Relaxed surfaces of RuPt5 (P4/mmm)

Miller indices refer to the conventional cell with roughly a = 2.8 Å, c = 12.0 Å. A slab's termination, or an adsorbate's site, needn't be the most stable one. Unless it was free, the lattice is the bulk crystal's, which may come from another functional.

A (103) slab (25 Pt and 5 Ru atoms), relaxed in r2SCAN:
30
Lattice="2.754 0 0 0 14.4449 0 0 0 23.5853" pbc="T T F"
Pt 1.377 0.803 7.239
Pt 0 3.241 7.266
Pt 1.377 5.659 7.274
Pt 0 8.08 7.316
Pt 1.377 10.554 7.283
Ru 0 12.861 7.4
Ru 0 11.322 9.473
Pt 1.377 13.655 9.51
Pt 0 1.651 9.558
Pt 1.377 4.096 9.561
Pt 0 6.547 9.601
Pt 1.377 9 9.61
Pt 1.377 11.996 11.697
Pt 0 0.016 11.778
Pt 1.377 2.497 11.793
Pt 0 4.978 11.807
Ru 0 9.719 11.793
Pt 1.377 7.443 11.889
Pt 1.377 0.898 14.024
Pt 0 3.343 14.028
Pt 1.377 10.439 13.975
Pt 0 12.892 13.985
Pt 1.377 5.783 14.075
Ru 0 8.117 14.112
Ru 0 6.578 16.185
Pt 0 1.753 16.32
Pt 1.377 4.191 16.346
Pt 1.377 8.885 16.302
Pt 0 11.359 16.269
Pt 1.377 13.779 16.311

A (001) slab (5 Pt and 1 Ru atoms), relaxed in r2SCAN with the first 2 atoms held:
6
Lattice="2.754 0 0 0 2.754 0 0 0 24.245" pbc="T T F"
Pt 1.377 1.377 11.272
Ru 0 0 13.134
Pt 1.377 1.377 7.261
Pt 0 0 9.234
Pt 1.377 1.377 14.987
Pt 0 0 16.968

A (102) slab (50 Pt and 10 Ru atoms), relaxed in r2SCAN:
60
Lattice="2.754 0 0 0 26.1329 0 0 0 26.9068" pbc="T T F"
Ru 0 25.809 7.415
Pt 1.377 23.575 7.659
Pt 1.377 10.595 7.8
Pt 0 8.227 8.102
Pt 0 21.242 8.096
Pt 1.377 18.899 8.449
Pt 1.377 5.917 8.46
Pt 0 3.604 8.813
Pt 0 16.559 8.847
Pt 1.377 1.231 9.043
Pt 1.377 14.181 9.197
Ru 0 24.948 9.639
Ru 0 11.899 9.698
Pt 1.377 9.555 10.232
Pt 1.377 22.655 10.235
Pt 0 20.237 10.61
Pt 0 7.132 10.657
Pt 1.377 4.765 11.013
Pt 1.377 17.844 10.982
Pt 0 2.35 11.283
Pt 0 15.442 11.366
Pt 1.377 13.031 11.705
Pt 1.377 26.043 11.658
Ru 0 10.778 12.148
Ru 0 23.786 12.234
Pt 1.377 8.479 12.691
Pt 1.377 21.542 12.711
Pt 0 19.123 13.073
Pt 0 6.051 13.157
Pt 1.377 3.631 13.453
Pt 1.377 16.697 13.453
Pt 0 1.211 13.75
Pt 0 14.272 13.834
Pt 1.377 11.853 14.195
Pt 1.377 24.916 14.216
Ru 0 9.608 14.673
Ru 0 22.617 14.759
Pt 1.377 7.352 15.248
Pt 1.377 20.364 15.202
Pt 0 17.952 15.541
Pt 0 4.912 15.623
Pt 1.377 2.497 15.894
Pt 1.377 15.551 15.925
Pt 0 0.13 16.249
Pt 0 13.158 16.297
Pt 1.377 10.74 16.672
Pt 1.377 23.84 16.674
Ru 0 21.495 17.209
Ru 0 8.447 17.268
Pt 1.377 19.214 17.709
Pt 1.377 6.031 17.864
Pt 0 3.658 18.094
Pt 0 16.836 18.06
Pt 1.377 1.345 18.446
Pt 1.377 14.496 18.458
Pt 0 12.153 18.811
Pt 0 25.168 18.805
Pt 1.377 22.799 19.107
Pt 1.377 9.82 19.248
Ru 0 7.586 19.492
